Relaxed structures from a DFT study of Cp adsorbed on Si-terminated TaSi2(10-12)

They can include metastable forms and reference structures, such as a clean host or a free molecule. Learned potentials proposed many of the starting structures, and made any amorphous part.

A slab (C5H5Si60Ta27), relaxed in rev-vdW-DF2 with the first 45 atoms held:
97
Lattice="14.3049 0 0 -4.6427 10.6756 0 0 0 22.5" pbc="T T F"
Si 10.787 1.638 6
Si 6.519 2.264 6.038
Si -0.298 5.197 6
Si 9.74 5.822 6.038
Si 2.923 8.755 6
Si -1.344 9.381 6.038
Si 13.721 0.529 6.488
Si 2.636 4.087 6.488
Si 5.857 7.646 6.488
Ta 8.317 0.564 6.88
Si 4.068 1.101 6.86
Ta 11.538 4.123 6.88
Si 7.289 4.66 6.86
Ta 0.454 7.681 6.88
Si 10.509 8.218 6.86
Ta 0.257 3.004 7.31
Ta 3.478 6.563 7.31
Ta 6.698 10.121 7.31
Ta 1.67 0.107 7.74
Ta 4.891 3.665 7.74
Ta 8.112 7.224 7.74
Si 9.069 3.049 7.759
Si -2.015 6.607 7.759
Si 1.205 10.166 7.759
Si 12.182 1.921 8.132
Si 1.098 5.48 8.132
Si 4.319 9.038 8.132
Si 6.761 2.045 8.581
Si 2.493 2.671 8.62
Si 9.981 5.604 8.581
Si 5.714 6.229 8.62
Si -1.103 9.162 8.581
Si 8.935 9.788 8.62
Si 9.695 0.936 9.069
Si -1.389 4.494 9.069
Si 1.831 8.053 9.069
Si 0.042 1.508 9.442
Si 3.263 5.067 9.442
Si 6.483 8.625 9.442
Ta 4.291 0.971 9.461
Ta 7.512 4.53 9.461
Ta 10.733 8.088 9.461
Ta 10.536 3.411 9.891
Ta -0.548 6.97 9.891
Ta 2.672 10.528 9.891
Ta 11.949 0.532 10.316
Si 5.038 3.439 10.308
Ta 0.863 4.075 10.303
Si 8.26 7 10.307
Ta 4.083 7.632 10.3
Si -2.818 10.567 10.307
Si 8.176 2.329 10.701
Si 11.4 5.887 10.708
Si 0.317 9.444 10.696
Si 12.799 3.139 11.183
Si 5.918 6.017 11.249
Si 1.691 6.641 11.17
Si 9.157 9.572 11.227
Si 4.916 10.196 11.177
Si 2.704 2.46 11.255
Si 5.648 1.362 11.717
Si 8.877 4.929 11.709
Si -2.204 8.494 11.678
Ta 0.29 1.405 12.009
Ta 3.501 4.965 12.024
Ta 6.724 8.507 12.024
Si 10.413 1.901 12.24
Si -0.693 5.488 12.215
Si 2.539 9.042 12.204
Ta 3.324 0.234 12.384
Ta 6.529 3.796 12.377
Ta 9.758 7.361 12.376
Ta 7.915 0.902 12.841
Ta 0.048 8.036 12.844
Si 12.257 0.139 12.924
Si 1.123 3.821 12.94
Ta 11.13 4.486 12.908
Si 4.346 7.363 12.941
Si 4.14 2.664 13.243
Si 7.37 6.215 13.236
Si -3.709 9.783 13.231
Si 8.81 3.307 13.54
Si 12.701 2.395 13.551
Si 1.685 6.211 13.57
Si -2.245 6.958 13.577
Si 4.858 9.72 13.576
Si 0.998 10.428 13.619
H -1.41 5.046 15.249
C 12.239 4.176 15.259
C 12.762 2.78 15.459
C 10.884 4.177 15.644
H -0.521 2.648 15.834
H 10.27 5.068 15.756
C 11.648 2.055 16.084
C 10.551 2.866 16.16
H 11.686 1 16.356
H 9.565 2.573 16.517

A slab (C5H5Si60Ta27), relaxed in rev-vdW-DF2 with the first 45 atoms held:
97
Lattice="14.3049 0 0 -4.6427 10.6756 0 0 0 22.5" pbc="T T F"
Si 10.787 1.638 6
Si 6.519 2.264 6.038
Si -0.298 5.197 6
Si 9.74 5.822 6.038
Si 2.923 8.755 6
Si -1.344 9.381 6.038
Si 13.721 0.529 6.488
Si 2.636 4.087 6.488
Si 5.857 7.646 6.488
Ta 8.317 0.564 6.88
Si 4.068 1.101 6.86
Ta 11.538 4.123 6.88
Si 7.289 4.66 6.86
Ta 0.454 7.681 6.88
Si 10.509 8.218 6.86
Ta 0.257 3.004 7.31
Ta 3.478 6.563 7.31
Ta 6.698 10.121 7.31
Ta 1.67 0.107 7.74
Ta 4.891 3.665 7.74
Ta 8.112 7.224 7.74
Si 9.069 3.049 7.759
Si -2.015 6.607 7.759
Si 1.205 10.166 7.759
Si 12.182 1.921 8.132
Si 1.098 5.48 8.132
Si 4.319 9.038 8.132
Si 6.761 2.045 8.581
Si 2.493 2.671 8.62
Si 9.981 5.604 8.581
Si 5.714 6.229 8.62
Si -1.103 9.162 8.581
Si 8.935 9.788 8.62
Si 9.695 0.936 9.069
Si -1.389 4.494 9.069
Si 1.831 8.053 9.069
Si 0.042 1.508 9.442
Si 3.263 5.067 9.442
Si 6.483 8.625 9.442
Ta 4.291 0.971 9.461
Ta 7.512 4.53 9.461
Ta 10.733 8.088 9.461
Ta 10.536 3.411 9.891
Ta -0.548 6.97 9.891
Ta 2.672 10.528 9.891
Ta 11.947 0.515 10.3
Si 5.046 3.45 10.307
Ta 0.865 4.091 10.317
Si 8.259 6.997 10.309
Ta 4.084 7.633 10.302
Si -2.824 10.559 10.307
Si 8.18 2.327 10.695
Si 11.397 5.887 10.701
Si 0.315 9.445 10.708
Si 2.716 2.455 11.227
Si 12.78 3.08 11.177
Si 1.715 6.699 11.185
Si 9.14 9.576 11.249
Si 4.913 10.2 11.17
Si 5.925 6.019 11.255
Si 5.66 1.378 11.677
Si 8.869 4.921 11.717
Si -2.207 8.488 11.71
Ta 0.282 1.39 12.024
Ta 3.511 4.964 12.01
Ta 6.722 8.524 12.024
Si 10.402 1.926 12.204
Si -0.672 5.461 12.241
Si 2.529 9.048 12.212
Ta 3.317 0.245 12.376
Ta 6.545 3.793 12.384
Ta 9.751 7.355 12.377
Ta 7.912 0.92 12.844
Ta 11.136 4.462 12.842
Si 12.21 0.246 12.941
Si 1.174 3.695 12.925
Si 4.347 7.379 12.939
Ta 0.048 8.046 12.909
Si 4.154 2.666 13.231
Si 7.361 6.223 13.243
Si -3.714 9.774 13.236
Si -2.273 6.868 13.544
Si 12.721 2.603 13.576
Si 8.862 3.312 13.62
Si 1.612 5.95 13.552
Si 4.905 9.768 13.57
Si 0.976 10.52 13.576
H 1.862 8.601 15.221
C 1.191 7.742 15.251
C 1.69 6.34 15.459
C -0.16 7.771 15.645
H 2.713 6.191 15.827
H -0.758 8.675 15.751
C 0.568 5.64 16.099
C -0.513 6.473 16.176
H 0.588 4.588 16.38
H -1.502 6.202 16.543

A slab (C5H5Si60Ta27), relaxed in rev-vdW-DF2 with the first 45 atoms held:
97
Lattice="14.3049 0 0 -4.6427 10.6756 0 0 0 22.5" pbc="T T F"
Si 10.787 1.638 6
Si 6.519 2.264 6.038
Si -0.298 5.197 6
Si 9.74 5.822 6.038
Si 2.923 8.755 6
Si -1.344 9.381 6.038
Si 13.721 0.529 6.488
Si 2.636 4.087 6.488
Si 5.857 7.646 6.488
Ta 8.317 0.564 6.88
Si 4.068 1.101 6.86
Ta 11.538 4.123 6.88
Si 7.289 4.66 6.86
Ta 0.454 7.681 6.88
Si 10.509 8.218 6.86
Ta 0.257 3.004 7.31
Ta 3.478 6.563 7.31
Ta 6.698 10.121 7.31
Ta 1.67 0.107 7.74
Ta 4.891 3.665 7.74
Ta 8.112 7.224 7.74
Si 9.069 3.049 7.759
Si -2.015 6.607 7.759
Si 1.205 10.166 7.759
Si 12.182 1.921 8.132
Si 1.098 5.48 8.132
Si 4.319 9.038 8.132
Si 6.761 2.045 8.581
Si 2.493 2.671 8.62
Si 9.981 5.604 8.581
Si 5.714 6.229 8.62
Si -1.103 9.162 8.581
Si 8.935 9.788 8.62
Si 9.695 0.936 9.069
Si -1.389 4.494 9.069
Si 1.831 8.053 9.069
Si 0.042 1.508 9.442
Si 3.263 5.067 9.442
Si 6.483 8.625 9.442
Ta 4.291 0.971 9.461
Ta 7.512 4.53 9.461
Ta 10.733 8.088 9.461
Ta 10.536 3.411 9.891
Ta -0.548 6.97 9.891
Ta 2.672 10.528 9.891
Ta 11.949 0.513 10.306
Si 5.054 3.445 10.311
Ta 0.864 4.072 10.299
Si 8.27 7.012 10.306
Ta 4.087 7.634 10.305
Si -2.821 10.558 10.308
Si 8.188 2.303 10.726
Si 11.409 5.889 10.691
Si 0.313 9.446 10.694
Si 2.701 2.462 11.242
Si 12.776 3.075 11.17
Si 5.931 6.018 11.241
Si 1.696 6.637 11.173
Si 4.91 10.224 11.19
Si 9.152 9.586 11.259
Si 5.681 1.368 11.72
Si 8.884 4.966 11.678
Si -2.219 8.484 11.724
Ta 0.293 1.416 12.024
Ta 3.511 4.965 12.022
Ta 6.739 8.527 12.01
Si 10.386 1.945 12.226
Si -0.678 5.481 12.207
Si 2.552 9.027 12.2
Ta 3.327 0.237 12.37
Ta 6.558 3.804 12.382
Ta 9.764 7.362 12.39
Ta 11.145 4.496 12.812
Ta 0.051 8.018 12.834
Si 12.208 0.281 12.947
Si 1.133 3.816 12.939
Ta 7.935 0.921 12.955
Si 4.383 7.305 12.953
Si 4.143 2.673 13.218
Si 7.367 6.234 13.239
Si -3.723 9.795 13.251
Si 4.875 9.628 13.545
Si 0.968 10.381 13.541
Si 12.79 2.675 13.573
Si 1.661 6.182 13.573
Si -2.215 6.867 13.618
Si 8.855 3.377 13.661
H 9.82 1.222 15.423
C 8.871 1.753 15.433
C 7.592 1.177 15.609
C 8.756 3.21 15.667
H 7.421 0.117 15.775
C 6.681 2.236 15.972
C 7.366 3.427 16.042
H 5.614 2.102 16.146
H 9.581 3.768 16.114
H 6.935 4.403 16.256

A slab (C5H5Si60Ta27), relaxed in rev-vdW-DF2 with the first 45 atoms held:
97
Lattice="14.3049 0 0 -4.6427 10.6756 0 0 0 22.5" pbc="T T F"
Si 10.787 1.638 6
Si 6.519 2.264 6.038
Si -0.298 5.197 6
Si 9.74 5.822 6.038
Si 2.923 8.755 6
Si -1.344 9.381 6.038
Si 13.721 0.529 6.488
Si 2.636 4.087 6.488
Si 5.857 7.646 6.488
Ta 8.317 0.564 6.88
Si 4.068 1.101 6.86
Ta 11.538 4.123 6.88
Si 7.289 4.66 6.86
Ta 0.454 7.681 6.88
Si 10.509 8.218 6.86
Ta 0.257 3.004 7.31
Ta 3.478 6.563 7.31
Ta 6.698 10.121 7.31
Ta 1.67 0.107 7.74
Ta 4.891 3.665 7.74
Ta 8.112 7.224 7.74
Si 9.069 3.049 7.759
Si -2.015 6.607 7.759
Si 1.205 10.166 7.759
Si 12.182 1.921 8.132
Si 1.098 5.48 8.132
Si 4.319 9.038 8.132
Si 6.761 2.045 8.581
Si 2.493 2.671 8.62
Si 9.981 5.604 8.581
Si 5.714 6.229 8.62
Si -1.103 9.162 8.581
Si 8.935 9.788 8.62
Si 9.695 0.936 9.069
Si -1.389 4.494 9.069
Si 1.831 8.053 9.069
Si 0.042 1.508 9.442
Si 3.263 5.067 9.442
Si 6.483 8.625 9.442
Ta 4.291 0.971 9.461
Ta 7.512 4.53 9.461
Ta 10.733 8.088 9.461
Ta 10.536 3.411 9.891
Ta -0.548 6.97 9.891
Ta 2.672 10.528 9.891
Ta 11.944 0.512 10.307
Si 5.036 3.447 10.306
Ta 0.862 4.068 10.299
Si 8.264 7.008 10.31
Ta 4.086 7.64 10.308
Si -2.823 10.554 10.316
Si 8.172 2.344 10.689
Si 11.398 5.885 10.697
Si 0.313 9.44 10.698
Si 2.701 2.453 11.248
Si 12.774 3.076 11.168
Si 5.935 6.012 11.229
Si 1.694 6.634 11.178
Si 4.925 10.244 11.192
Si 9.142 9.575 11.261
Si 5.635 1.382 11.716
Si 8.875 4.933 11.683
Si -2.217 8.48 11.718
Ta 0.281 1.401 12.025
Ta 3.499 4.946 12.021
Ta 6.725 8.519 12.019
Si 10.378 1.925 12.203
Si -0.684 5.474 12.203
Si 2.563 9.013 12.214
Ta 3.31 0.241 12.404
Ta 6.534 3.799 12.374
Ta 9.761 7.349 12.386
Ta 11.126 4.466 12.84
Ta 0.051 8.007 12.828
Si 12.192 0.267 12.95
Ta 7.896 0.92 12.87
Si 1.122 3.793 12.943
Si 4.39 7.257 12.918
Si 7.37 6.22 13.233
Si -3.719 9.779 13.246
Si 4.124 2.672 13.25
Si 0.968 10.374 13.537
Si 12.766 2.646 13.571
Si 8.833 3.382 13.582
Si 1.62 6.138 13.575
Si -2.225 6.861 13.612
Si 4.818 9.513 13.592
C 8.399 0.559 15.068
C 6.917 0.297 15.194
C 4.472 9.923 15.434
H 6.311 1.116 15.599
H 8.765 1.452 15.585
C 2.182 9.632 15.85
C 3.398 9.05 15.964
H 5.378 10.019 16.048
H 1.237 9.181 16.156
H 3.573 8.046 16.352

A slab (C5H5Si60Ta27), relaxed in rev-vdW-DF2 with the first 45 atoms held:
97
Lattice="14.3049 0 0 -4.6427 10.6756 0 0 0 22.5" pbc="T T F"
Si 10.787 1.638 6
Si 6.519 2.264 6.038
Si -0.298 5.197 6
Si 9.74 5.822 6.038
Si 2.923 8.755 6
Si -1.344 9.381 6.038
Si 13.721 0.529 6.488
Si 2.636 4.087 6.488
Si 5.857 7.646 6.488
Ta 8.317 0.564 6.88
Si 4.068 1.101 6.86
Ta 11.538 4.123 6.88
Si 7.289 4.66 6.86
Ta 0.454 7.681 6.88
Si 10.509 8.218 6.86
Ta 0.257 3.004 7.31
Ta 3.478 6.563 7.31
Ta 6.698 10.121 7.31
Ta 1.67 0.107 7.74
Ta 4.891 3.665 7.74
Ta 8.112 7.224 7.74
Si 9.069 3.049 7.759
Si -2.015 6.607 7.759
Si 1.205 10.166 7.759
Si 12.182 1.921 8.132
Si 1.098 5.48 8.132
Si 4.319 9.038 8.132
Si 6.761 2.045 8.581
Si 2.493 2.671 8.62
Si 9.981 5.604 8.581
Si 5.714 6.229 8.62
Si -1.103 9.162 8.581
Si 8.935 9.788 8.62
Si 9.695 0.936 9.069
Si -1.389 4.494 9.069
Si 1.831 8.053 9.069
Si 0.042 1.508 9.442
Si 3.263 5.067 9.442
Si 6.483 8.625 9.442
Ta 4.291 0.971 9.461
Ta 7.512 4.53 9.461
Ta 10.733 8.088 9.461
Ta 10.536 3.411 9.891
Ta -0.548 6.97 9.891
Ta 2.672 10.528 9.891
Ta 11.947 0.513 10.299
Si 5.058 3.453 10.31
Ta 0.873 4.067 10.301
Si 8.269 7.002 10.308
Ta 4.084 7.627 10.291
Si -2.821 10.552 10.314
Si 8.187 2.319 10.69
Si 11.4 5.883 10.694
Si 0.312 9.444 10.691
Si 12.779 3.079 11.171
Si 5.934 6.027 11.245
Si 1.686 6.63 11.156
Si 9.137 9.569 11.238
Si 4.92 10.202 11.175
Si 2.689 2.432 11.307
Si 8.881 4.928 11.71
Si -2.221 8.475 11.709
Si 5.621 1.359 11.786
Ta 0.286 1.401 12.027
Ta 3.507 5.001 11.992
Ta 6.732 8.525 12.029
Si 10.404 1.916 12.203
Si -0.698 5.463 12.21
Si 2.572 9.01 12.165
Ta 6.572 3.798 12.365
Ta 9.769 7.344 12.378
Ta 3.329 0.176 12.455
Ta 7.921 0.922 12.819
Ta 11.137 4.469 12.836
Ta 0.049 8.004 12.794
Si 12.212 0.259 12.943
Si 1.112 3.832 12.935
Si 4.363 7.382 12.932
Si 4.207 2.855 13.212
Si 7.366 6.223 13.243
Si -3.78 9.777 13.24
Si 12.74 2.62 13.578
Si 8.878 3.311 13.607
Si 1.693 6.205 13.571
Si -2.207 6.873 13.619
Si 4.901 9.766 13.582
Si 1 10.298 13.676
C 3.941 0.592 14.813
H -1.617 10.662 14.947
C 3.862 2.093 14.989
H 2.86 2.461 15.272
C 5.157 0.139 15.561
C 4.982 2.431 15.904
H 0.504 9.859 16.098
C 5.71 1.33 16.208
H 5.213 3.451 16.214
H 6.601 1.313 16.835
